Relaxed crystal structures

Ni2HfGa (P63/mmc), relaxed in revTPSS:
{"group": "P6_3/mmc", "cell": {"a": 4.03, "c": 7.902}, "sites": [["Hf", "2c", "1/3", "2/3", 0.25], ["Ga", "2a", 0, 0, 0], ["Ni", "4f", "1/3", "2/3", 0.5854]]}

Ni2HfGa (Fm-3m), relaxed in revTPSS:
{"group": "Fm-3m", "cell": {"a": 5.993}, "sites": [["Hf", "4a", 0, 0, 0], ["Ga", "4b", 0.5, 0.5, 0.5], ["Ni", "8c", 0.25, 0.25, 0.25]]}

CuHfTe2 (P3m1), relaxed in r2SCAN:
{"group": "P3m1", "cell": {"a": 4.085, "c": 6.996}, "sites": [["Hf", "1a", 0, 0, 0], ["Te", "1b", "1/3", "2/3", 0.2603], ["Te", "1c", "2/3", "1/3", 0.7627], ["Cu", "1c", "2/3", "1/3", 0.398]]}

Hf2Cd3In2Sn (Pmmm), relaxed in r2SCAN:
{"group": "Pmmm", "cell": {"a": 4.501, "b": 4.372, "c": 8.619}, "sites": [["Hf", "2q", 0, 0, 0.2508], ["Cd", "2t", 0.5, 0.5, 0.251], ["In", "1b", 0.5, 0, 0], ["In", "1e", 0, 0.5, 0], ["Cd", "1d", 0.5, 0, 0.5], ["Sn", "1g", 0, 0.5, 0.5]]}

HfTiZn3Ga2Ge (Pmmm), relaxed in r2SCAN:
{"group": "Pmmm", "cell": {"a": 3.986, "b": 3.902, "c": 7.969}, "sites": [["Hf", "1a", 0, 0, 0], ["Ti", "1c", 0, 0, 0.5], ["Ge", "1f", 0.5, 0.5, 0], ["Zn", "1h", 0.5, 0.5, 0.5], ["Zn", "2s", 0.5, 0, 0.2688], ["Ga", "2r", 0, 0.5, 0.2682]]}
